Relaxed structures: Fm-3m Ag(100) on I4/mmm Ca4P2O(001)

5 cells of Ag(100) on 2 of Ca4P2O(001), with [031] along [1-10]; the film is strained by −1.8% and −1.8% in the plane and +2.5% along its normal. The learned potential PET-MAD placed the film on the substrate, for up to three pairs of terminations. DFT then relaxed up to 6 Å on each side of the interface, with the rest of the substrate held and the rest of the film rigid, and the same atoms of each slab alone.

The interface (Ag30Ca24O6P12), relaxed in r2SCAN+rVV10:
72
Lattice="4.4829 4.4829 0 -4.4829 4.4829 0 0 0 46.08" pbc="T T F"
Ca 0.003 0.005 6.663
Ca 0.003 4.488 6.663
P 2.236 2.239 7.111
P 2.236 6.722 7.111
O -0.001 4.481 9.132
O 4.482 4.481 9.132
Ca -0.003 2.241 9.176
Ca -2.244 4.482 9.173
Ca 2.239 4.482 9.173
Ca -0.003 6.724 9.176
P -2.241 2.241 11.232
P 2.241 2.241 11.232
Ca 0 0 11.792
Ca 0 4.483 11.792
Ca -2.241 2.241 14.095
Ca 2.241 2.241 14.095
P 0 0 14.655
P 0 4.483 14.655
O -2.241 2.241 16.696
Ca 0 2.241 16.696
O 2.241 2.241 16.696
Ca -2.241 4.483 16.696
Ca 2.241 4.483 16.696
Ca 0 6.724 16.696
P 0 0 18.737
P 0 4.483 18.737
Ca -2.241 2.241 19.296
Ca 2.241 2.241 19.296
Ca 0 0 21.599
Ca 0 4.483 21.599
P -2.241 2.241 22.159
P 2.241 2.241 22.159
Ca 0.027 2.24 24.181
O -4.482 4.482 24.166
Ca -2.243 4.455 24.178
O 0 4.482 24.177
Ca 2.243 4.509 24.179
Ca -0.027 6.725 24.176
P 2.243 2.243 26.252
P 2.24 6.721 26.251
Ca -0.002 4.488 26.666
Ca 0.003 8.961 26.681
Ag 1.875 5.444 28.927
Ag -0.904 6.378 28.943
Ag 0.935 2.659 28.951
Ag -1.844 3.606 28.966
Ag 0.013 0.04 29.436
Ag 0.02 4.523 30.94
Ag -0.883 1.906 31.178
Ag 2.63 3.625 31.173
Ag -2.599 5.418 31.18
Ag 0.91 7.135 31.175
Ag 0.015 0.038 33.229
Ag 0.905 2.736 33.24
Ag -1.77 3.632 33.24
Ag 1.801 5.41 33.239
Ag -0.873 6.307 33.24
Ag -0.881 1.831 35.329
Ag 2.705 3.624 35.329
Ag 0.016 4.521 35.329
Ag -2.674 5.418 35.329
Ag 0.912 7.211 35.329
Ag 0.012 0.036 37.428
Ag 0.909 2.725 37.428
Ag -1.781 3.622 37.428
Ag 1.805 5.415 37.428
Ag -0.884 6.312 37.428
Ag -0.885 1.83 39.489
Ag 2.702 3.623 39.489
Ag 0.012 4.52 39.489
Ag -2.678 5.416 39.489
Ag 0.909 7.21 39.489

The strained slab of Fm-3m Ag(100) alone (Ag30), relaxed in r2SCAN+rVV10:
30
Lattice="4.4829 4.4829 0 -4.4829 4.4829 0 0 0 24" pbc="T T F"
Ag 0.015 0.036 6.795
Ag 0.912 2.726 6.795
Ag -1.778 3.622 6.795
Ag 1.808 5.415 6.795
Ag -0.881 6.312 6.795
Ag -0.881 1.828 8.857
Ag 2.705 3.621 8.857
Ag 0.016 4.518 8.857
Ag -2.674 5.414 8.857
Ag 0.912 7.208 8.857
Ag 0.017 0.035 10.955
Ag 0.913 2.725 10.955
Ag -1.776 3.621 10.955
Ag 1.81 5.414 10.955
Ag -0.88 6.311 10.955
Ag -0.879 1.829 13.045
Ag 2.707 3.622 13.045
Ag 0.018 4.518 13.045
Ag -2.672 5.415 13.045
Ag 0.914 7.208 13.045
Ag 0.014 0.033 15.144
Ag 0.911 2.723 15.144
Ag -1.779 3.619 15.144
Ag 1.807 5.412 15.144
Ag -0.882 6.309 15.144
Ag -0.883 1.827 17.205
Ag 2.704 3.62 17.205
Ag 0.014 4.517 17.205
Ag -2.676 5.413 17.205
Ag 0.91 7.207 17.205
